Relaxed surfaces of La3MoO6 (R-3)

Miller indices refer to the conventional cell with roughly a = 10.1 Å, c = 11.4 Å. A slab's termination, or an adsorbate's site, needn't be the most stable one. Unless it was free, the lattice is the bulk crystal's, which may come from another functional.

A (11-23) slab (48 La, 16 Mo and 96 O atoms), relaxed in r2SCAN+U:
160
Lattice="13.8552 0 0 0.4344 15.8685 0 0 0 29.3666" pbc="T T F"
La 4.737 4.696 8.294
O 6.322 6.186 8.261
O 2.51 4.063 8.677
O 0.682 1.281 8.804
O 4.76 2.458 9.038
Mo 2.686 1.993 9.183
O 3.409 15.777 9.405
O 13.12 13.461 9.456
O 12.345 8.867 9.649
La 1.135 14.939 9.584
La 10.011 8.74 9.773
O 3.404 10.99 9.783
O 10.385 11.033 9.787
O 3.944 6.377 9.862
O 10.829 6.479 9.894
La 3.139 8.683 9.949
O 5.511 8.958 9.87
La 5.73 11.111 9.92
La 12.72 11.184 9.947
Mo 6.015 6.889 10.156
Mo 12.809 6.955 10.248
La 13.329 2.465 10.289
La 8.916 5.204 10.48
O 8.072 7.418 10.534
O 1.099 7.504 10.515
La 6.465 2.252 10.595
La 1.926 5.202 10.589
O 8.76 2.846 10.685
O 6.391 4.78 10.668
O 13.358 4.871 10.718
O 1.705 2.694 10.894
La 4.59 14.679 10.948
La 11.584 14.376 10.982
O 13.057 0.165 11.074
O 6.071 0.069 11.261
O 9.433 13.696 11.331
O 2.316 13.762 11.323
O 7.471 10.966 11.446
O 0.6 10.913 11.601
Mo 2.659 11.641 11.716
Mo 9.6 11.619 11.678
O 4.805 12.308 11.714
O 11.73 12.187 11.918
O 9.861 9.421 12.027
O 2.977 9.46 12.14
O 5.595 7.307 12.305
O 12.621 7.26 12.259
O 12.094 2.609 12.414
La 7.544 8.693 12.477
O 5.17 2.593 12.606
O 9.774 4.865 12.633
La 0.693 8.673 12.61
O 10.529 0.066 12.743
O 2.861 4.793 12.749
La 9.671 2.374 12.769
O 3.574 0.003 12.881
La 5.311 5.019 12.866
La 12.251 4.96 12.903
La 2.759 2.346 12.966
Mo 12.568 0.643 13.117
Mo 5.614 0.592 13.238
La 8.872 14.757 13.335
O 7.648 1.229 13.455
La 6.417 12.061 13.453
O 0.744 1.158 13.64
La 13.418 11.998 13.568
La 1.982 14.713 13.565
O 8.809 12.274 13.658
O 13.395 14.452 13.688
La 11.027 8.373 13.772
O 1.966 12.256 13.755
O 6.498 14.451 13.818
La 4.14 8.329 13.914
O 6.112 9.755 14.104
O 8.757 7.573 14.204
O 13.049 9.695 14.215
O 1.835 7.53 14.323
O 7.009 4.762 14.497
O 13.928 4.71 14.565
Mo 9.079 5.447 14.634
Mo 2.17 5.404 14.734
O 11.176 6.141 14.803
O 4.24 6.089 14.871
O 9.415 3.321 15.046
O 12.055 1.157 15.153
O 2.492 3.278 15.164
O 5.137 1.096 15.264
La 7.109 2.523 15.454
O 5.186 12.269 15.55
La 0.222 2.479 15.595
O 9.718 14.464 15.613
O 10.506 9.693 15.728
O 12.144 12.268 15.681
O 2.875 14.446 15.71
La 9.702 12.007 15.803
La 12.121 14.722 15.799
O 3.601 9.622 15.914
La 5.267 14.659 15.915
La 2.812 11.963 16.033
Mo 5.636 10.26 16.13
Mo 12.537 10.208 16.251
La 8.49 8.506 16.402
La 5.938 5.833 16.502
La 12.854 5.892 16.465
O 7.676 10.849 16.487
O 8.388 6.059 16.62
La 1.578 8.477 16.599
O 0.721 10.785 16.625
O 1.475 5.986 16.735
La 10.556 2.179 16.758
O 6.08 8.258 16.762
La 3.705 2.158 16.89
O 13.01 8.242 16.954
O 5.653 3.545 17.063
O 12.484 3.592 17.109
O 8.272 1.392 17.228
O 1.389 1.431 17.34
O 13.809 14.533 17.45
O 6.879 14.412 17.654
Mo 2.084 15.101 17.69
Mo 9.025 15.079 17.652
O 11.084 15.807 17.766
O 4.213 15.753 17.922
O 2.25 13.024 18.037
O 9.368 12.958 18.045
O 5.179 10.783 18.107
O 12.047 10.686 18.294
La 7.094 12.041 18.42
La 13.954 12.344 18.384
O 9.544 8.157 18.474
O 11.746 5.98 18.65
O 4.859 6.071 18.702
O 2.489 8.005 18.683
O 3.177 3.434 18.834
La 9.323 5.65 18.779
La 4.784 8.6 18.772
O 10.15 3.348 18.853
La 2.333 5.648 18.888
Mo 12.296 3.897 19.12
La 11.775 8.387 19.078
Mo 5.234 3.962 19.212
La 8.111 2.168 19.419
La 12.819 15.536 19.42
La 5.953 15.609 19.447
O 5.738 1.893 19.498
O 0.42 4.373 19.475
O 7.306 4.474 19.506
La 1.238 2.112 19.594
O 1.298 15.687 19.581
O 8.28 15.73 19.585
O 12.759 1.984 19.719
La 10.548 11.781 19.784
O 12.418 13.26 19.912
O 8.275 10.943 19.963
Mo 8.563 8.859 20.185
O 6.489 8.394 20.329
O 10.567 9.57 20.565
O 8.738 6.788 20.691
O 4.928 4.664 21.107
La 6.512 6.156 21.073

A (11-20) slab (24 La, 8 Mo and 48 O atoms), relaxed in r2SCAN+U:
80
Lattice="6.9276 0 0 -0.8689 9.445 0 0 0 35.7565" pbc="T T F"
La 1.456 2.042 8.099
O 5.632 8.176 8.617
O 2.104 3.878 8.727
La 3.371 8.42 8.915
O 6.527 1.785 9.187
La -0.069 6.268 9.432
O 2.187 0.331 9.468
O 2.365 6.638 9.542
O 5.061 4.968 9.888
Mo 0.102 0 10.253
Mo 2.973 4.804 10.448
O 4.11 9.241 10.906
La 6.068 3.197 11.128
O 0.877 4.842 11.144
O -0.304 7.67 11.345
O 3.681 2.995 11.535
La 2.881 0.83 11.866
O 0.527 1.218 11.964
O 3.386 5.762 12.37
La 4.583 7.72 12.789
La 1.107 6.42 12.922
O 2.314 8.414 13.418
O 6.002 3.516 13.611
La 3.627 3.865 13.846
O 2.761 1.678 14.133
O 6.024 6.528 14.299
La 0.306 1.587 14.378
O 4.696 9.363 14.618
O 1.598 4.875 14.742
Mo 2.607 9.439 15.338
Mo 6.485 4.707 15.359
O 1.392 0.068 16.032
O 4.451 4.534 16.038
La 5.753 7.883 16.282
O 0.021 2.898 16.414
O 3.297 7.731 16.542
La 2.436 5.548 16.926
O 0.032 5.898 17.086
O 3.806 1.054 17.244
La 1.517 1.692 17.892
La 4.976 3.031 17.865
O 2.688 3.669 18.514
O 5.592 8.27 18.672
La 3.188 8.621 18.831
O 2.328 6.437 19.216
O 6.472 1.825 19.343
La -0.129 6.286 19.475
O 2.043 0.189 19.719
O 5.101 4.656 19.725
Mo 0.008 0.016 20.398
Mo 3.017 4.729 20.419
O 4.026 9.293 21.015
O 0.928 4.805 21.14
La 6.188 3.136 21.379
O -0.4 7.64 21.458
O 3.732 3.046 21.624
La 2.866 0.859 21.911
O 0.492 1.207 22.146
O 3.311 5.754 22.339
La 4.517 7.748 22.835
La 1.041 6.448 22.968
O 2.238 8.406 23.387
O 5.966 3.505 23.793
La 3.612 3.893 23.891
O 2.812 1.728 24.222
O 5.928 6.499 24.412
La 0.425 1.526 24.629
O 4.747 9.326 24.613
O 1.514 4.927 24.852
Mo 2.651 9.364 25.309
Mo 6.391 4.723 25.504
O 0.563 9.2 25.869
O 3.259 7.53 26.214
O 4.306 4.392 26.289
La 5.693 7.9 26.325
O -0.034 2.938 26.57
La 2.253 5.748 26.842
O 4.389 0.844 27.03
O -0.008 5.992 27.14
La 5.037 2.68 27.658

A (21-34) slab (60 La, 20 Mo and 120 O atoms), relaxed in r2SCAN+U with the first 80 atoms held:
200
Lattice="6.9276 0 0 0.8689 22.2984 0 0 0 35.7828" pbc="T T F"
La 4.54 12.764 14.237
O 4.452 20.358 14.24
O 5.151 0.643 14.338
O 0.511 9.053 14.447
La 6.811 16.47 14.361
O 2.259 11.893 14.538
La 2.756 0.335 14.594
O 5.58 5.36 14.63
O 2.336 16.658 14.602
Mo 2.595 9.723 14.683
O 6.538 14.085 14.736
Mo 6.493 20.872 14.683
O 2.854 2.787 14.764
O 2.931 7.552 14.828
La 2.434 19.111 14.772
O 4.679 10.392 14.918
La 5.307 2.976 15.004
O 6.966 18.802 15.028
La 0.65 6.681 15.129
O 1.607 21.386 15.126
La 4.105 6.189 16.376
O 4.018 13.783 16.379
La 6.376 9.895 16.5
O 5.586 16.367 16.477
O 7.004 2.478 16.586
O 1.824 5.319 16.677
O 1.901 10.084 16.741
La 3.19 16.058 16.733
Mo 2.16 3.148 16.822
Mo 6.059 14.297 16.822
O 6.014 21.084 16.769
O 6.103 7.51 16.875
La 2 12.536 16.911
O 3.288 18.511 16.903
O 2.497 0.977 16.967
O 4.244 3.818 17.057
La 5.741 18.699 17.143
O 6.532 12.227 17.167
La 0.216 0.106 17.268
O 1.172 14.811 17.265
O 3.583 7.208 18.518
La 4.54 21.913 18.515
La 5.942 3.32 18.639
O 5.151 9.792 18.616
O 7.439 18.202 18.725
O 2.259 21.042 18.816
O 1.467 3.509 18.88
La 2.756 9.483 18.872
O 5.58 14.509 18.908
O 5.669 0.936 19.014
La 1.565 5.961 19.05
Mo 5.624 7.722 18.961
O 2.854 11.936 19.042
Mo 2.595 18.871 18.961
O 2.931 16.701 19.106
O 4.679 19.541 19.196
O 6.097 5.653 19.306
La 5.307 12.125 19.282
O 0.738 8.236 19.404
La 0.65 15.83 19.407
O 3.149 0.634 20.657
La 4.105 15.338 20.654
O 4.717 3.217 20.755
La 6.376 19.044 20.778
O 7.004 11.627 20.864
La 2.321 2.909 21.011
O 5.145 7.934 21.047
O 1.824 14.467 20.955
O 1.901 19.232 21.019
Mo 5.19 1.148 21.1
Mo 2.16 12.297 21.1
O 2.42 5.361 21.181
O 2.497 10.126 21.245
O 6.103 16.659 21.153
La 2 21.685 21.189
O 4.244 12.966 21.335
La 4.872 5.55 21.421
O 6.532 21.376 21.445
O 0.303 1.661 21.543
La 7.143 9.255 21.546
O 4.697 18 7.968
O 6.228 20.381 7.958
La 7.362 13.851 8.141
La 3.904 20.298 8.142
La 5.028 9.861 8.207
O 6.574 11.738 8.249
O 1.125 6.28 8.318
O 2.617 14.318 8.292
Mo 6.692 18.426 8.348
O 3.349 0.243 8.409
O 6.238 2.629 8.371
O 2.88 9.248 8.434
La 2.837 16.719 8.516
La 5.73 0.407 8.593
O 5.081 7.664 8.616
O 7.301 16.272 8.564
La 1.203 4.025 8.695
O 3.455 5.021 8.696
Mo 3.06 7.039 8.698
O 1.891 18.895 8.658
La 4.671 3.573 9.925
La 6.808 7.141 10.031
O 4.327 11.246 10.027
O 5.967 13.879 10.036
O 1.411 22.157 10.151
O 2.365 2.682 10.275
La 3.554 13.54 10.299
Mo 2.641 0.559 10.4
Mo 6.359 11.79 10.371
O 6.515 18.477 10.383
O 6.728 4.783 10.522
O 2.239 7.58 10.524
O 6.73 9.687 10.503
La 2.28 10.001 10.516
O 3.691 16.029 10.519
O 3.82 20.621 10.478
O 4.735 1.124 10.639
O 1.47 12.401 10.667
La 6.169 16.142 10.748
La 1.53 19.859 10.87
O 4.092 4.599 12.124
La 4.976 19.355 12.105
La 6.413 0.745 12.232
O 5.64 7.188 12.259
O 0.947 15.625 12.308
O 2.704 18.468 12.409
O 1.92 0.898 12.471
La 3.242 6.872 12.514
O 6.049 11.925 12.501
La 2.048 3.376 12.59
Mo 6.12 5.105 12.57
O 3.296 9.386 12.634
Mo 3.025 16.314 12.569
O 6.974 20.64 12.601
O 3.359 14.119 12.665
La 5.722 9.523 12.827
O 5.113 16.982 12.789
O 6.573 3.044 12.926
O 1.231 5.62 13.048
La 1.074 13.251 12.995
O 3.524 16.4 22.735
La 3.682 8.768 22.788
O 5.11 18.975 22.857
O 6.57 5.037 22.993
La 5.961 12.496 22.956
O 1.396 7.9 23.117
O 1.459 12.634 23.148
O 4.709 1.379 23.182
Mo 1.73 5.706 23.213
Mo 5.563 16.914 23.213
La 2.708 18.643 23.193
O 5.634 10.094 23.282
La 1.513 15.147 23.269
O 2.836 21.121 23.312
O 2.051 3.552 23.373
O 3.808 6.394 23.475
O 6.044 14.831 23.524
La 5.27 21.274 23.551
La 6.707 2.665 23.678
O 7.591 17.42 23.658
La 3.226 2.16 24.913
La 5.514 5.877 25.035
O 3.286 9.618 25.115
O 6.949 20.895 25.144
O 0.936 1.398 25.305
O 1.065 5.99 25.263
La 2.476 12.018 25.266
O 4.954 12.332 25.28
O 2.518 14.439 25.259
O 4.956 17.236 25.261
O 5.168 3.542 25.399
Mo 5.325 10.229 25.412
Mo 2.115 21.461 25.383
La 1.202 8.479 25.484
O 2.39 19.337 25.508
O 4.213 22.16 25.632
O 5.716 8.14 25.747
O 0.429 10.773 25.756
La 4.876 14.877 25.753
La 7.012 18.446 25.857
O 2.865 3.124 27.125
Mo 1.696 14.979 27.085
O 1.3 16.998 27.086
La 3.552 17.993 27.088
O 4.382 5.747 27.218
O 6.603 14.353 27.168
La 5.953 21.612 27.19
La 1.919 5.3 27.267
O 1.877 12.771 27.349
Mo 4.991 3.593 27.435
O 5.445 19.39 27.412
O 1.407 21.776 27.374
O 2.139 7.701 27.491
O 5.11 10.28 27.534
O 3.63 15.739 27.465
La 0.852 1.721 27.641
La 4.322 8.168 27.643
La 6.657 12.157 27.577
O 5.456 1.638 27.825
O 6.987 4.019 27.814

A (21-31) slab (72 La, 24 Mo and 144 O atoms), relaxed in r2SCAN+U with the first 78 atoms held:
240
Lattice="13.8552 0 0 -1.3033 15.0406 0 0 0 34.6668" pbc="T T F"
O 6.014 8.2 14.571
O 12.942 8.2 14.571
O 1.607 6.536 14.716
O 8.534 6.536 14.716
O 2.259 10.242 14.724
O 9.186 10.242 14.724
O 1.38 1.524 15.059
O 8.308 1.524 15.059
O 2.854 14.722 15.193
O 9.782 14.722 15.193
O -0.396 12.828 15.306
O 6.532 12.828 15.306
La 5.307 14.943 15.404
La 12.234 14.943 15.404
La 4.54 9.86 15.562
La 11.467 9.86 15.562
La 2 12.543 15.589
La 8.927 12.543 15.589
Mo 3.464 1.695 15.748
Mo 10.391 1.695 15.748
La 3.624 5.888 15.907
La 10.552 5.888 15.907
La 1.085 8.572 15.933
La 8.012 8.572 15.933
La 0.317 3.488 16.092
La 7.245 3.488 16.092
O 6.02 5.604 16.19
O 12.948 5.604 16.19
O 2.77 3.71 16.302
O 9.698 3.71 16.302
O 5.548 1.866 16.437
O 12.475 1.866 16.437
O 3.366 8.189 16.772
O 10.293 8.189 16.772
O 4.018 11.896 16.78
O 10.945 11.896 16.78
O -0.39 10.231 16.925
O 6.538 10.231 16.925
Mo -0.869 12.288 17.333
Mo 6.059 12.288 17.333
O 5.58 14.344 17.742
O 12.507 14.344 17.742
O 3.127 1.345 17.895
O 10.055 1.345 17.895
O 1.172 12.68 17.887
O 8.1 12.68 17.887
O 0.946 7.668 18.23
O 7.873 7.668 18.23
O 3.723 5.825 18.364
O 10.651 5.825 18.364
O 0.473 3.931 18.477
O 7.401 3.931 18.477
La 6.176 6.046 18.575
La 13.103 6.046 18.575
La 5.409 0.963 18.733
La 12.336 0.963 18.733
La 2.869 3.646 18.76
La 9.796 3.646 18.76
Mo 3.029 7.839 18.919
Mo 9.957 7.839 18.919
La 3.19 12.032 19.078
La 10.118 12.032 19.078
La 0.65 14.716 19.105
La 7.578 14.716 19.105
La -0.117 9.632 19.263
La 6.811 9.632 19.263
O 5.586 11.748 19.361
O 12.513 11.748 19.361
O 2.336 9.854 19.473
O 9.263 9.854 19.473
O 5.113 8.01 19.608
O 12.041 8.01 19.608
O 2.931 14.333 19.943
O 9.859 14.333 19.943
O 4.887 2.999 19.951
O 11.814 2.999 19.951
O 0.479 1.334 20.096
O 7.407 1.334 20.096
Mo -0.513 9.211 8.026
O 12.395 10.832 8.348
O 1.326 9.555 8.365
O 8.682 12.887 8.647
O 1.904 13.323 8.586
O 3.768 2.566 8.801
O 5.099 10.751 8.759
O 7.89 4.187 8.946
O 12.477 7.733 8.899
O 8.064 8.769 8.919
O 0.433 0.544 9.038
O 7.292 0.543 9.004
O 10.513 2.324 8.955
La 12.949 2.437 9.125
La 6.19 2.655 9.087
O 0.939 3.942 9.076
La 9.574 0.13 9.234
La 2.762 0.488 9.223
La 4.144 12.793 9.195
La 10.84 12.489 9.318
La 10.099 8.492 9.544
La 3.508 9.091 9.47
La 7.365 10.969 9.466
Mo 2.999 4.304 9.625
La 0.739 11.671 9.629
Mo 9.841 4.196 9.652
La 6.93 6.371 9.701
La -0.009 5.919 9.782
O 2.273 6.375 9.963
O 5.128 4.612 10.123
O 9.35 6.325 10.057
O 5.357 7.978 10.087
O 12.015 4.428 10.17
O 9.852 10.792 10.432
O 10.464 14.622 10.4
O 2.893 11.24 10.513
O 3.537 14.817 10.477
O -0.968 12.935 10.638
O 6.049 13.01 10.601
Mo 6.875 0.033 11.014
Mo 12.507 14.999 11.001
O 13.321 2 11.429
O 6.446 2.113 11.383
O 2.016 0.422 11.506
O 8.954 0.355 11.525
O 9.637 4.07 11.694
O 2.696 4.19 11.66
O 10.325 8.521 11.947
O 3.259 8.761 11.892
O 0.47 10.429 11.854
O 7.416 10.389 11.861
O 7.029 6.645 12.109
O 0.036 6.67 12.086
La 5.735 8.751 12.248
La 2.499 6.576 12.327
La 12.717 8.788 12.279
La 5.009 3.787 12.396
La 11.911 3.656 12.468
La 9.39 6.384 12.453
Mo 9.507 10.54 12.551
Mo 2.577 10.674 12.58
La 2.733 14.802 12.725
La 9.674 14.753 12.707
La 1.523 2.433 12.768
La 8.418 2.369 12.791
La 6.378 12.381 12.868
La -0.597 12.365 12.956
O 5.14 14.532 13.048
O 12.05 14.465 13.048
O 8.861 12.553 13.111
O 1.822 12.648 13.151
O 11.604 10.679 13.261
O 4.664 10.788 13.277
O 10.706 1.995 13.61
O 3.788 2.071 13.589
O 11.406 5.74 13.636
O 4.468 5.854 13.584
O 0.05 4.075 13.772
O 6.986 4.089 13.772
Mo -0.412 6.129 14.157
Mo 6.507 6.15 14.159
Mo -0.014 3.384 20.508
Mo 6.905 3.406 20.509
O 13.362 5.446 20.895
O 6.443 5.46 20.895
O 8.942 3.794 21.031
O 2.026 3.681 21.083
O 2.705 7.464 21.078
O 9.642 7.54 21.057
O 0.526 13.788 21.39
O 7.441 13.896 21.406
O 3.368 11.927 21.516
O 0.05 10.044 21.619
O 6.995 10.11 21.619
O 10.184 12.022 21.556
La 5.787 12.21 21.711
La 12.667 12.194 21.798
La 4.97 7.102 21.898
La 11.931 7.166 21.876
La 2.456 9.774 21.941
La 9.371 9.823 21.96
Mo 2.613 13.901 22.087
Mo 9.538 14.036 22.116
La 10.958 3.151 22.214
La 8.437 5.879 22.199
La 3.994 2.959 22.34
La 1.484 5.748 22.271
La 7.631 0.746 22.388
La 0.758 0.784 22.418
O 6.457 2.865 22.581
O 13.32 2.89 22.558
O 10.023 1.014 22.72
O 3.235 0.774 22.775
O 4.719 14.146 22.813
O 11.629 14.187 22.806
O 3.797 5.344 23.007
O 10.711 5.464 22.973
O 11.395 9.18 23.142
O 7.027 7.535 23.238
O 4.478 9.113 23.161
O 0.047 7.422 23.284
Mo -0.382 9.501 23.652
Mo 6.538 9.577 23.666
O 6.157 11.641 24.029
O -0.859 11.566 24.066
O 1.652 9.758 24.19
O 2.296 13.336 24.154
O 9.193 13.784 24.235
O 8.581 9.954 24.267
O 1.365 4.923 24.544
O 8.334 5.107 24.497
O 1.136 1.556 24.58
O 10.998 3.209 24.609
O 4.221 3.16 24.704
La 6.502 3.615 24.885
La 13.418 3.164 24.966
Mo 3.495 5.23 25.042
Mo 10.507 5.339 25.015
La 4.45 12.904 25.038
La 10.249 1.043 25.123
La 2.985 0.444 25.197
La 11.68 13.607 25.201
La 8.205 12.086 25.349
La 3.731 9.047 25.444
La 10.774 9.404 25.433
La 7.399 7.097 25.542
La 1.046 11.783 25.472
O 5.554 5.593 25.59
La 0.303 6.88 25.58
O 6.06 8.99 25.629
O 12.284 0.765 25.747
O 12.458 5.348 25.721
O 9.835 7.211 25.712
O 13.057 8.992 25.663
O 7.872 1.802 25.769
O 2.725 6.969 25.865
O 0.091 13.824 25.908
O 10.363 11.688 26.02
O 3.286 11.252 26.081
O 6.651 13.745 26.318
O 3.864 15.02 26.302
Mo 7.006 0.325 26.641
